Relaxed structures from a DFT study of the reaction O-H* + GeMe4 → O-GeMe3* + CH4 (first ligand exchange) on α-cristobalite SiO2(101) with 4.9 single silanols per nm²

They can include metastable forms, forms that only their symmetry keeps from distorting, and reference structures, such as a clean host or a free molecule. Many lattices were held, and may come from another functional. Learned potentials proposed many of the starting structures, and made any amorphous part.

A slab (4 C, 1 Ge, 28 H, 64 O and 32 Si atoms), relaxed in r2SCAN+rVV10 with the first 40 atoms held:
129
Lattice="12.8567 0 0 -2.0524 12.6918 0 0 0 27.5" pbc="T T F"
H 7.08 2.814 6
H 3.353 5.987 6
H -0.375 9.16 6
H 8.755 12.333 6
H 1.73 0.184 6.474
H 10.859 3.357 6.474
H 7.132 6.53 6.474
H 3.405 9.703 6.474
O 5.86 1.102 7.332
O 2.133 4.275 7.332
O 11.262 7.448 7.332
O 7.535 10.621 7.332
Si 6.589 2.542 7.355
Si 2.862 5.715 7.355
Si -0.866 8.888 7.355
Si 8.264 12.061 7.355
Si 2.254 0.295 7.843
O 9.267 0.518 7.773
Si 11.383 3.467 7.843
O 5.539 3.691 7.773
Si 7.656 6.64 7.843
O 1.812 6.864 7.773
Si 3.929 9.813 7.843
O 10.941 10.037 7.773
O 0 2.816 7.898
O 9.129 5.989 7.898
O 5.402 9.162 7.898
O 1.675 12.335 7.898
Si 5.232 0.017 8.345
O 2.383 1.84 8.29
Si 1.505 3.19 8.345
O 11.512 5.013 8.29
Si 10.634 6.363 8.345
O 7.785 8.186 8.29
Si 6.907 9.536 8.345
O 4.058 11.358 8.29
O 7.806 2.577 8.414
O 4.078 5.75 8.414
O 0.351 8.923 8.414
O 9.481 12.096 8.414
Si 9.107 1.721 8.853
O 10.41 2.676 8.867
Si 5.378 4.892 8.857
O 6.682 5.847 8.867
Si 1.65 8.067 8.857
O 2.955 9.019 8.867
Si 10.776 11.238 8.851
O -0.773 12.188 8.869
O 5.27 0.636 9.834
O 1.538 3.818 9.829
O 10.668 7.002 9.824
O 6.926 10.173 9.825
O 10.529 10.669 10.343
O 8.917 1.158 10.355
O 5.183 4.33 10.361
O 1.442 7.522 10.367
O 0.099 2.116 11.229
O 9.196 5.315 11.206
O 5.475 8.493 11.232
O 1.74 11.659 11.226
Si 4.606 0.374 11.278
Si 0.87 3.543 11.267
Si 9.985 6.73 11.254
Si 6.256 9.916 11.266
O 3.588 1.587 11.6
O -0.164 4.74 11.597
O 8.962 7.931 11.589
O 5.237 11.117 11.609
Si 9.386 1.362 11.893
Si 5.646 4.525 11.903
Si 1.901 7.695 11.912
Si 11.025 10.838 11.873
O -0.357 10.203 12.03
O 10.859 0.749 12.133
O 7.125 3.929 12.147
O 3.383 7.104 12.135
O 9.505 2.925 12.291
O 5.747 6.088 12.306
Si 1.166 10.64 12.346
O -1.695 12.393 12.297
O 5.749 0.37 12.419
Si 12.409 1.1 12.379
O 2.023 3.562 12.401
Si 8.673 4.305 12.37
O 11.139 6.726 12.389
Si 4.929 7.477 12.38
O 1.99 9.249 12.368
O 7.421 9.923 12.387
Si -0.4 5.857 12.748
Si 8.727 9.043 12.745
O 8.33 0.582 12.83
Si 3.349 2.699 12.755
O 4.605 3.717 12.843
O 0.865 6.864 12.839
O 10.003 10.037 12.841
Si 5.043 12.229 12.781
O 1.33 11.457 13.745
O -0.22 1.812 13.831
O 8.903 5.04 13.813
O 5.123 8.197 13.832
O 8.376 8.294 14.149
H 0.673 1.731 14.198
O 3.02 1.952 14.164
H -0.447 4.191 14.239
H 9.808 4.995 14.157
O -0.737 5.109 14.156
H 8.65 7.37 14.227
H 6.029 8.209 14.173
H 4.802 10.556 14.235
O 4.901 11.515 14.225
H 3.357 1.049 14.253
H -0.89 8.561 14.373
H 1.4 10.961 14.569
H -0.968 11.688 14.905
C -1.116 8.36 15.424
H 10.655 8.295 15.529
H 1.911 9.343 15.498
H -0.673 7.401 15.7
C -1.165 11.507 15.964
H 10.609 11.508 16.113
C 1.544 9.783 16.432
Ge -0.426 9.793 16.548
H -0.737 12.33 16.543
H 1.984 10.777 16.566
H 1.936 9.153 17.235
C -0.914 9.491 18.411
H 10.856 9.476 18.522
H -0.518 8.534 18.758
H -0.513 10.283 19.048

A slab (4 C, 1 Ge, 28 H, 64 O and 32 Si atoms), relaxed in r2SCAN+rVV10 with the first 40 atoms held:
129
Lattice="12.8567 0 0 -2.0524 12.6918 0 0 0 27.5" pbc="T T F"
H 7.08 2.814 6
H 3.353 5.987 6
H -0.375 9.16 6
H 8.755 12.333 6
H 1.73 0.184 6.474
H 10.859 3.357 6.474
H 7.132 6.53 6.474
H 3.405 9.703 6.474
O 5.86 1.102 7.332
O 2.133 4.275 7.332
O 11.262 7.448 7.332
O 7.535 10.621 7.332
Si 6.589 2.542 7.355
Si 2.862 5.715 7.355
Si -0.866 8.888 7.355
Si 8.264 12.061 7.355
Si 2.254 0.295 7.843
O 9.267 0.518 7.773
Si 11.383 3.467 7.843
O 5.539 3.691 7.773
Si 7.656 6.64 7.843
O 1.812 6.864 7.773
Si 3.929 9.813 7.843
O 10.941 10.037 7.773
O 0 2.816 7.898
O 9.129 5.989 7.898
O 5.402 9.162 7.898
O 1.675 12.335 7.898
Si 5.232 0.017 8.345
O 2.383 1.84 8.29
Si 1.505 3.19 8.345
O 11.512 5.013 8.29
Si 10.634 6.363 8.345
O 7.785 8.186 8.29
Si 6.907 9.536 8.345
O 4.058 11.358 8.29
O 7.806 2.577 8.414
O 4.078 5.75 8.414
O 0.351 8.923 8.414
O 9.481 12.096 8.414
Si 10.775 11.237 8.849
Si 9.109 1.72 8.853
O 10.409 2.678 8.866
Si 5.379 4.893 8.855
O 6.682 5.848 8.866
Si 1.649 8.066 8.854
O 2.955 9.018 8.867
O -0.774 12.189 8.869
O 5.24 0.618 9.847
O 1.532 3.837 9.82
O 10.671 7.008 9.822
O 6.939 10.173 9.825
O 10.522 10.658 10.333
O 8.936 1.154 10.357
O 5.192 4.33 10.361
O 1.445 7.5 10.355
O 0.129 2.117 11.224
O 9.205 5.33 11.21
O 5.465 8.515 11.228
Si 4.611 0.382 11.317
Si 0.869 3.558 11.256
Si 9.992 6.745 11.255
Si 6.264 9.926 11.264
O 1.751 11.671 11.332
O -0.184 4.735 11.598
O 8.966 7.943 11.591
O 5.259 11.142 11.593
O 3.615 1.614 11.653
Si 9.418 1.368 11.891
Si 5.67 4.545 11.895
Si 1.915 7.685 11.895
Si 11.047 10.827 11.853
O -0.348 10.169 11.991
O 10.893 0.762 12.142
O 7.142 3.935 12.145
O 3.395 7.081 12.112
O 9.528 2.935 12.273
O 5.782 6.111 12.279
O 2.008 9.232 12.343
O -1.663 12.383 12.266
O 5.787 0.398 12.427
Si 12.451 1.092 12.372
O 2.031 3.608 12.378
Si 8.692 4.31 12.368
O 11.148 6.749 12.389
Si 4.933 7.482 12.364
O 7.419 9.92 12.396
Si 1.155 10.615 12.415
Si -0.399 5.866 12.739
Si 8.738 9.055 12.748
O 8.367 0.593 12.836
Si 3.355 2.762 12.764
O 0.882 6.85 12.829
O 10.009 10.055 12.833
Si 5.077 12.246 12.773
O 4.625 3.761 12.852
O -0.146 1.784 13.828
O 8.924 5.027 13.819
O 5.105 8.19 13.827
O 1.236 11.277 13.872
H 0.779 1.778 14.125
O 2.956 2.108 14.201
H 9.832 4.981 14.155
O -0.75 5.15 14.162
H 8.7 7.395 14.246
H 6.007 8.215 14.179
O 8.42 8.316 14.164
H 4.787 10.56 14.199
O 4.96 11.51 14.21
H -0.4 4.262 14.303
H 3.547 1.44 14.569
H -0.104 8.434 14.571
H 6.088 2.039 14.883
H -1.376 9.605 14.984
H 3.005 9.111 15.349
C -0.426 9.175 15.305
H 5.273 0.528 15.355
Ge 0.932 10.545 15.514
C 5.725 1.451 15.727
H -0.535 12.526 16.046
C 2.638 9.83 16.086
H 3.369 10.634 16.194
H 5.005 2.041 16.296
H -0.574 8.669 16.263
H 6.563 1.178 16.368
C 0.31 12.057 16.554
H 3.157 0.102 16.688
H 2.53 9.317 17.044
H -0.019 11.725 17.541

A slab (4 C, 1 Ge, 28 H, 64 O and 32 Si atoms), relaxed in r2SCAN+rVV10 with the first 40 atoms held:
129
Lattice="12.8567 0 0 -2.0524 12.6918 0 0 0 27.5" pbc="T T F"
H 7.08 2.814 6
H 3.353 5.987 6
H -0.375 9.16 6
H 8.755 12.333 6
H 1.73 0.184 6.474
H 10.859 3.357 6.474
H 7.132 6.53 6.474
H 3.405 9.703 6.474
O 5.86 1.102 7.332
O 2.133 4.275 7.332
O 11.262 7.448 7.332
O 7.535 10.621 7.332
Si 6.589 2.542 7.355
Si 2.862 5.715 7.355
Si -0.866 8.888 7.355
Si 8.264 12.061 7.355
Si 2.254 0.295 7.843
O 9.267 0.518 7.773
Si 11.383 3.467 7.843
O 5.539 3.691 7.773
Si 7.656 6.64 7.843
O 1.812 6.864 7.773
Si 3.929 9.813 7.843
O 10.941 10.037 7.773
O 0 2.816 7.898
O 9.129 5.989 7.898
O 5.402 9.162 7.898
O 1.675 12.335 7.898
Si 5.232 0.017 8.345
O 2.383 1.84 8.29
Si 1.505 3.19 8.345
O 11.512 5.013 8.29
Si 10.634 6.363 8.345
O 7.785 8.186 8.29
Si 6.907 9.536 8.345
O 4.058 11.358 8.29
O 7.806 2.577 8.414
O 4.078 5.75 8.414
O 0.351 8.923 8.414
O 9.481 12.096 8.414
Si 9.106 1.72 8.854
O 10.408 2.675 8.865
Si 5.377 4.892 8.853
O 6.681 5.846 8.866
Si 1.652 8.066 8.854
O 2.954 9.022 8.866
Si 10.78 11.238 8.854
O -0.774 12.193 8.866
O 5.253 0.657 9.825
O 1.52 3.83 9.825
O 10.656 7.001 9.825
O 6.924 10.175 9.825
O 5.166 4.32 10.35
O 8.921 1.152 10.357
O 1.462 7.496 10.354
O 10.583 10.662 10.351
O 0.054 2.172 11.244
O 9.168 5.352 11.228
O 5.453 8.517 11.239
O 1.722 11.692 11.229
Si 4.566 0.414 11.259
Si 0.839 3.592 11.263
Si 9.97 6.761 11.261
Si 6.246 9.931 11.264
O 3.55 1.628 11.582
O -0.175 4.804 11.591
O 8.954 7.974 11.583
O 5.233 11.147 11.59
Si 9.376 1.376 11.897
Si 5.636 4.528 11.887
Si 1.92 7.71 11.895
Si 11.045 10.87 11.891
O 7.109 3.916 12.118
O -0.336 10.27 12.14
O 10.845 0.772 12.172
O 3.391 7.104 12.156
O 9.487 2.943 12.272
O 5.759 6.094 12.267
O 2.039 9.278 12.269
O -1.7 12.438 12.265
O 5.718 0.429 12.396
Si 12.398 1.135 12.389
O 1.998 3.612 12.393
Si 8.648 4.317 12.37
O 11.122 6.774 12.397
Si 4.94 7.48 12.385
O 7.401 9.949 12.397
Si 1.208 10.657 12.376
Si 3.317 2.741 12.739
Si -0.406 5.919 12.749
Si 8.724 9.081 12.747
Si 4.996 12.266 12.739
O 8.308 0.587 12.826
O 4.587 3.738 12.835
O 0.858 6.927 12.83
O 9.997 10.075 12.833
O -0.195 1.816 13.849
O 8.846 5.033 13.822
O 5.182 8.171 13.842
O 1.436 11.36 13.831
O 2.96 2.002 14.148
H 0.725 1.789 14.156
O -0.729 5.193 14.169
H 6.09 8.124 14.178
O 8.38 8.328 14.151
H 2.334 11.292 14.188
O 4.666 11.545 14.162
H 3.323 1.119 14.292
H -0.331 4.33 14.331
H 9.675 4.838 14.279
H 8.72 7.431 14.264
H 5.062 10.682 14.332
H 7.774 11.822 14.429
H 8.769 2.176 15.026
H 9.435 12.077 14.979
H 10.515 2.481 15.159
C 8.42 11.842 15.309
C 9.613 2.217 15.718
H 8.431 10.847 15.762
H 9.413 2.992 16.462
Ge 9.861 0.486 16.595
H 5.361 12.479 16.595
C 6.112 12.609 17.378
H 12.154 1.024 17.568
H 6.232 11.659 17.905
C 11.212 0.669 17.995
H 7.798 0.66 18.09
H 9.344 12.398 18.477
H 10.889 1.38 18.759

A slab (4 C, 1 Ge, 28 H, 64 O and 32 Si atoms), relaxed in r2SCAN+rVV10 with the first 40 atoms held:
129
Lattice="12.8567 0 0 -2.0524 12.6918 0 0 0 27.5" pbc="T T F"
H 7.08 2.814 6
H 3.353 5.987 6
H -0.375 9.16 6
H 8.755 12.333 6
H 1.73 0.184 6.474
H 10.859 3.357 6.474
H 7.132 6.53 6.474
H 3.405 9.703 6.474
O 5.86 1.102 7.332
O 2.133 4.275 7.332
O 11.262 7.448 7.332
O 7.535 10.621 7.332
Si 6.589 2.542 7.355
Si 2.862 5.715 7.355
Si -0.866 8.888 7.355
Si 8.264 12.061 7.355
Si 2.254 0.295 7.843
O 9.267 0.518 7.773
Si 11.383 3.467 7.843
O 5.539 3.691 7.773
Si 7.656 6.64 7.843
O 1.812 6.864 7.773
Si 3.929 9.813 7.843
O 10.941 10.037 7.773
O 0 2.816 7.898
O 9.129 5.989 7.898
O 5.402 9.162 7.898
O 1.675 12.335 7.898
Si 5.232 0.017 8.345
O 2.383 1.84 8.29
Si 1.505 3.19 8.345
O 11.512 5.013 8.29
Si 10.634 6.363 8.345
O 7.785 8.186 8.29
Si 6.907 9.536 8.345
O 4.058 11.358 8.29
O 7.806 2.577 8.414
O 4.078 5.75 8.414
O 0.351 8.923 8.414
O 9.481 12.096 8.414
Si 9.105 1.719 8.855
O 10.409 2.674 8.866
Si 5.378 4.893 8.856
O 6.681 5.848 8.865
Si 1.65 8.066 8.854
O 2.954 9.02 8.866
Si 10.78 11.239 8.854
O -0.773 12.194 8.866
O 5.25 0.657 9.824
O 1.522 3.828 9.825
O 10.653 7.003 9.824
O 6.933 10.172 9.825
O 8.907 1.154 10.357
O 5.183 4.334 10.361
O 1.448 7.496 10.353
O 10.585 10.669 10.353
O 0.058 2.161 11.238
O 9.187 5.332 11.23
O 5.454 8.51 11.231
O 1.727 11.687 11.233
Si 4.567 0.412 11.26
Si 0.84 3.582 11.262
Si 9.968 6.753 11.258
Si 6.247 9.924 11.258
O 3.552 1.624 11.589
O -0.178 4.792 11.588
O 8.941 7.956 11.584
O 5.23 11.14 11.57
Si 9.368 1.36 11.898
Si 5.641 4.54 11.904
Si 1.911 7.703 11.892
Si 11.044 10.872 11.895
O 10.842 0.759 12.147
O 3.385 7.096 12.136
O -0.337 10.273 12.146
O 7.114 3.937 12.157
O 9.478 2.923 12.289
O 5.753 6.103 12.3
O 2.032 9.269 12.274
O -1.704 12.436 12.286
O 5.725 0.428 12.392
Si 12.389 1.132 12.386
O 1.997 3.606 12.394
Si 8.663 4.312 12.385
O 11.124 6.777 12.391
Si 4.927 7.487 12.382
O 7.398 9.939 12.397
Si 1.209 10.654 12.38
Si 3.319 2.739 12.744
Si -0.411 5.91 12.741
Si 8.721 9.071 12.744
Si 4.994 12.249 12.73
O 8.311 0.562 12.832
O 4.586 3.741 12.837
O 0.857 6.911 12.832
O 9.995 10.063 12.824
O -0.232 1.841 13.838
O 8.899 5.024 13.835
O 5.129 8.213 13.831
O 1.441 11.354 13.835
O 4.654 11.492 14.133
H 0.674 1.79 14.178
O 2.968 2.004 14.155
H 9.805 4.977 14.175
O -0.762 5.178 14.154
H 6.012 8.152 14.224
O 8.396 8.331 14.158
H 4.976 10.585 14.23
H 2.344 11.297 14.182
H 3.326 1.119 14.299
H -0.4 4.296 14.3
H 8.707 7.422 14.261
H 7.837 11.746 14.419
H 10.962 0.141 15.312
H 9.229 11.088 15.3
C 8.441 11.845 15.324
H 7.383 0.303 16.216
H 5.588 9.896 16.212
H 7.147 9.111 16.548
C 6.451 9.884 16.883
Ge 7.35 11.624 16.926
C 8.084 0.367 17.05
H 8.579 1.341 17.017
H 6.088 9.616 17.878
H 7.523 0.297 17.985
H 9.245 10.857 18.452
C 8.52 11.673 18.491
H 9.068 12.617 18.533
H 7.938 11.572 19.41

A slab (4 C, 1 Ge, 28 H, 64 O and 32 Si atoms), relaxed in r2SCAN+rVV10 with the first 40 atoms held:
129
Lattice="12.8567 0 0 -2.0524 12.6918 0 0 0 27.5" pbc="T T F"
H 7.08 2.814 6
H 3.353 5.987 6
H -0.375 9.16 6
H 8.755 12.333 6
H 1.73 0.184 6.474
H 10.859 3.357 6.474
H 7.132 6.53 6.474
H 3.405 9.703 6.474
O 5.86 1.102 7.332
O 2.133 4.275 7.332
O 11.262 7.448 7.332
O 7.535 10.621 7.332
Si 6.589 2.542 7.355
Si 2.862 5.715 7.355
Si -0.866 8.888 7.355
Si 8.264 12.061 7.355
Si 2.254 0.295 7.843
O 9.267 0.518 7.773
Si 11.383 3.467 7.843
O 5.539 3.691 7.773
Si 7.656 6.64 7.843
O 1.812 6.864 7.773
Si 3.929 9.813 7.843
O 10.941 10.037 7.773
O 0 2.816 7.898
O 9.129 5.989 7.898
O 5.402 9.162 7.898
O 1.675 12.335 7.898
Si 5.232 0.017 8.345
O 2.383 1.84 8.29
Si 1.505 3.19 8.345
O 11.512 5.013 8.29
Si 10.634 6.363 8.345
O 7.785 8.186 8.29
Si 6.907 9.536 8.345
O 4.058 11.358 8.29
O 7.806 2.577 8.414
O 4.078 5.75 8.414
O 0.351 8.923 8.414
O 9.481 12.096 8.414
Si 9.101 1.719 8.851
O 10.409 2.669 8.866
Si 5.38 4.893 8.853
O 6.681 5.85 8.864
Si 1.651 8.065 8.854
O 2.954 9.021 8.865
Si 10.78 11.239 8.854
O -0.774 12.194 8.866
O 5.251 0.666 9.82
O 1.525 3.799 9.84
O 10.663 7.002 9.825
O 6.94 10.183 9.821
O 8.861 1.144 10.342
O 5.2 4.323 10.352
O 1.458 7.495 10.354
O 10.591 10.666 10.355
O 9.231 5.314 11.238
O 5.467 8.513 11.209
O 1.727 11.702 11.224
Si 4.574 0.425 11.259
O 0.028 2.197 11.302
Si 0.87 3.583 11.298
Si 9.997 6.742 11.267
Si 6.256 9.928 11.254
O 3.566 1.635 11.602
O -0.123 4.82 11.609
O 8.965 7.942 11.597
O 5.234 11.132 11.584
Si 9.361 1.325 11.87
Si 5.673 4.543 11.888
Si 1.935 7.715 11.888
Si 11.05 10.875 11.895
O 10.828 0.678 12.036
O 7.145 3.933 12.14
O 3.408 7.106 12.131
O -0.329 10.28 12.153
O 9.504 2.885 12.27
O 5.794 6.113 12.258
O 2.051 9.285 12.254
O -1.704 12.439 12.289
O 5.736 0.426 12.385
Si 12.346 1.113 12.377
O 2.026 3.586 12.427
Si 8.698 4.282 12.379
O 11.152 6.78 12.4
Si 4.955 7.485 12.362
O 7.41 9.933 12.389
Si 1.221 10.663 12.367
Si 8.732 9.068 12.739
Si 4.996 12.244 12.741
O 8.324 0.542 12.839
Si 3.368 2.743 12.778
O 4.612 3.778 12.829
Si -0.374 5.932 12.761
O 0.887 6.943 12.848
O 9.997 10.075 12.832
O 12.497 1.803 13.843
O 8.938 4.974 13.837
O 5.181 8.196 13.815
O 1.457 11.355 13.83
H 2.376 11.353 14.141
O 4.629 11.504 14.146
O 3.192 2.025 14.217
H 9.846 4.929 14.174
O -0.717 5.202 14.177
H 6.081 8.138 14.167
O 8.395 8.347 14.163
H 3.285 1.066 14.252
H 8.736 7.453 14.295
H 4.971 10.611 14.282
H -0.284 4.359 14.355
H -0.115 1.216 14.571
H -0.219 8.954 14.627
H -0.819 12.152 14.917
H 10.952 8.612 15.047
H 10.336 11.753 15.281
C -0.907 8.783 15.457
C -1.53 11.923 15.714
H -0.588 7.884 15.989
H 0.475 0.07 16.416
H 1.551 10.817 16.602
Ge -0.941 10.311 16.669
C 0.838 10.625 17.406
H 9.651 9.782 17.708
H 1.177 9.751 17.966
C 10.65 9.958 18.113
H 0.833 11.485 18.079
H 10.952 9.072 18.677
H 10.601 10.804 18.802

A slab (4 C, 1 Ge, 28 H, 64 O and 32 Si atoms), relaxed in r2SCAN+rVV10 with the first 40 atoms held:
129
Lattice="12.8567 0 0 -2.0524 12.6918 0 0 0 27.5" pbc="T T F"
H 7.08 2.814 6
H 3.353 5.987 6
H -0.375 9.16 6
H 8.755 12.333 6
H 1.73 0.184 6.474
H 10.859 3.357 6.474
H 7.132 6.53 6.474
H 3.405 9.703 6.474
O 5.86 1.102 7.332
O 2.133 4.275 7.332
O 11.262 7.448 7.332
O 7.535 10.621 7.332
Si 6.589 2.542 7.355
Si 2.862 5.715 7.355
Si -0.866 8.888 7.355
Si 8.264 12.061 7.355
Si 2.254 0.294 7.843
O 9.266 0.518 7.774
Si 11.383 3.467 7.843
O 5.539 3.691 7.774
Si 7.656 6.64 7.843
O 1.812 6.864 7.774
Si 3.929 9.813 7.843
O 10.942 10.037 7.774
O 0 2.816 7.898
O 9.129 5.989 7.898
O 5.402 9.162 7.898
O 1.675 12.335 7.898
Si 5.232 0.017 8.345
O 2.383 1.84 8.29
Si 1.505 3.19 8.345
O 11.512 5.013 8.29
Si 10.634 6.363 8.345
O 7.785 8.186 8.29
Si 6.907 9.536 8.345
O 4.058 11.358 8.29
O 7.806 2.577 8.414
O 4.078 5.75 8.414
O 0.351 8.923 8.414
O 9.48 12.096 8.414
Si 9.105 1.72 8.852
O 10.408 2.675 8.867
Si 5.373 4.892 8.852
O 6.681 5.842 8.868
Si 1.654 8.066 8.853
O 2.955 9.023 8.865
Si 10.78 11.239 8.855
O -0.773 12.193 8.866
O 5.264 0.661 9.823
O 1.525 3.834 9.822
O 10.657 6.972 9.84
O 6.932 10.174 9.827
O 5.13 4.316 10.341
O 8.914 1.143 10.35
O 1.476 7.499 10.354
O 10.586 10.678 10.359
O 0.056 2.176 11.231
O 5.504 8.483 11.242
O 1.737 11.684 11.211
Si 4.579 0.406 11.254
Si 0.849 3.593 11.261
O 9.152 5.371 11.297
Si 10.001 6.753 11.297
Si 6.267 9.912 11.269
O 3.558 1.61 11.586
O -0.161 4.803 11.6
O 9.01 7.991 11.61
O 5.235 11.11 11.606
Si 9.374 1.357 11.887
Si 5.631 4.494 11.869
Si 1.945 7.717 11.891
Si 11.062 10.891 11.895
O 7.098 3.844 12.03
O 10.849 0.758 12.148
O 3.417 7.106 12.147
O -0.323 10.28 12.135
O 9.478 2.921 12.279
O 5.776 6.053 12.27
O 2.064 9.285 12.266
O -1.681 12.458 12.277
O 5.73 0.409 12.393
Si 12.395 1.145 12.375
O 2.01 3.595 12.387
Si 8.615 4.284 12.369
O 11.154 6.746 12.429
Si 4.972 7.45 12.383
O 7.425 9.95 12.4
Si 1.224 10.658 12.366
Si 3.321 2.72 12.745
Si 5.003 12.242 12.742
O 8.32 0.559 12.824
O 4.597 3.712 12.841
Si -0.355 5.908 12.779
O 0.882 6.951 12.829
Si 8.756 9.102 12.762
O 10.016 10.111 12.852
O -0.246 1.849 13.835
O 8.769 4.974 13.835
O 5.218 8.135 13.842
O 1.449 11.371 13.818
H 0.67 1.864 14.155
O 2.963 1.978 14.15
H -0.523 4.223 14.231
O -0.504 5.187 14.218
H 6.13 8.097 14.168
O 8.408 8.369 14.176
H 2.346 11.307 14.175
O 4.679 11.537 14.176
H 3.282 1.074 14.267
H 5.053 10.662 14.336
H 8.84 7.524 14.352
H 7.734 11.846 14.498
H 8.941 4.374 14.572
H 8.545 2.163 15.034
H 10.28 2.583 15.009
H 9.406 12.197 14.96
C 8.415 11.944 15.345
C 9.44 2.3 15.648
H 8.484 10.979 15.855
H 9.259 3.085 16.388
Ge 9.854 0.625 16.588
H 5.395 12.52 16.757
H 12.155 1.372 17.37
C 8.231 0.027 17.492
C 11.27 0.988 17.882
H 6.368 11.801 18.054
H 7.872 0.789 18.188
H 11.549 0.075 18.413
H 10.947 1.729 18.617

A slab (3 C, 1 Ge, 24 H, 64 O and 32 Si atoms), relaxed in r2SCAN+rVV10 with the first 40 atoms held:
124
Lattice="12.8567 0 0 -2.0524 12.6918 0 0 0 27.5" pbc="T T F"
H 7.08 2.814 6
H 3.353 5.987 6
H -0.375 9.16 6
H 8.755 12.333 6
H 1.73 0.184 6.474
H 10.859 3.357 6.474
H 7.132 6.53 6.474
H 3.405 9.703 6.474
O 5.86 1.102 7.332
O 2.133 4.275 7.332
O 11.262 7.448 7.332
O 7.535 10.621 7.332
Si 6.589 2.542 7.355
Si 2.862 5.715 7.355
Si -0.866 8.888 7.355
Si 8.264 12.061 7.355
Si 2.254 0.295 7.843
O 9.267 0.518 7.773
Si 11.383 3.467 7.843
O 5.539 3.691 7.773
Si 7.656 6.64 7.843
O 1.812 6.864 7.773
Si 3.929 9.813 7.843
O 10.941 10.037 7.773
O 0 2.816 7.898
O 9.129 5.989 7.898
O 5.402 9.162 7.898
O 1.675 12.335 7.898
Si 5.232 0.017 8.345
O 2.383 1.84 8.29
Si 1.505 3.19 8.345
O 11.512 5.013 8.29
Si 10.634 6.363 8.345
O 7.785 8.186 8.29
Si 6.907 9.536 8.345
O 4.058 11.358 8.29
O 7.806 2.577 8.414
O 4.078 5.75 8.414
O 0.351 8.923 8.414
O 9.481 12.096 8.414
Si 10.774 11.238 8.848
Si 9.108 1.72 8.853
O 10.409 2.677 8.864
Si 5.378 4.892 8.856
O 6.681 5.847 8.866
Si 1.65 8.068 8.857
O 2.956 9.018 8.867
O -0.773 12.187 8.868
O 5.27 0.62 9.84
O 1.534 3.827 9.826
O 10.671 7.007 9.821
O 6.927 10.17 9.827
O 10.511 10.664 10.333
O 8.936 1.154 10.356
O 5.182 4.331 10.361
O 1.445 7.524 10.368
O 0.116 2.117 11.229
O 9.195 5.33 11.201
O 5.47 8.505 11.243
Si 4.615 0.369 11.291
Si 0.874 3.55 11.265
Si 9.987 6.742 11.251
Si 6.26 9.923 11.271
O 1.759 11.655 11.284
O 3.6 1.594 11.589
O -0.166 4.738 11.607
O 8.964 7.943 11.587
O 5.251 11.134 11.611
Si 9.406 1.373 11.892
Si 5.65 4.53 11.902
Si 1.904 7.707 11.912
Si 11.035 10.831 11.852
O -0.355 10.18 11.977
O 7.131 3.935 12.138
O 3.383 7.106 12.133
O 10.878 0.764 12.153
O 9.519 2.941 12.272
O 5.749 6.094 12.303
O -1.678 12.385 12.273
O 5.764 0.387 12.429
Si 12.436 1.095 12.378
O 2.034 3.574 12.393
Si 8.678 4.314 12.362
O 11.141 6.741 12.387
Si 4.927 7.481 12.384
O 1.989 9.252 12.381
O 7.422 9.924 12.395
Si 1.144 10.64 12.394
Si 3.356 2.704 12.742
Si -0.401 5.868 12.744
Si 8.736 9.051 12.748
O 8.347 0.603 12.831
O 4.611 3.721 12.846
O 0.87 6.865 12.837
O 10.009 10.05 12.835
Si 5.063 12.248 12.781
O -0.16 1.786 13.836
O 8.907 5.041 13.808
O 5.113 8.192 13.844
O 1.202 11.38 13.823
H 0.765 1.786 14.128
O 3.014 1.939 14.143
H 3.295 1.013 14.189
H 9.809 4.987 14.156
O -0.752 5.152 14.166
H 8.682 7.381 14.235
H 6.016 8.212 14.19
O 8.417 8.308 14.161
H 4.786 10.585 14.237
O 4.947 11.536 14.229
H -0.415 4.257 14.302
H 0.028 8.456 14.63
H -1.339 9.569 14.862
C -0.392 9.226 15.28
Ge 0.858 10.693 15.488
H 2.971 9.311 15.57
H -0.835 12.517 15.932
C 2.575 10.13 16.176
H 3.279 10.963 16.158
H -0.581 8.782 16.261
C 0.088 12.203 16.426
H 2.833 0.354 16.46
H 2.465 9.778 17.205
H -0.154 11.916 17.452
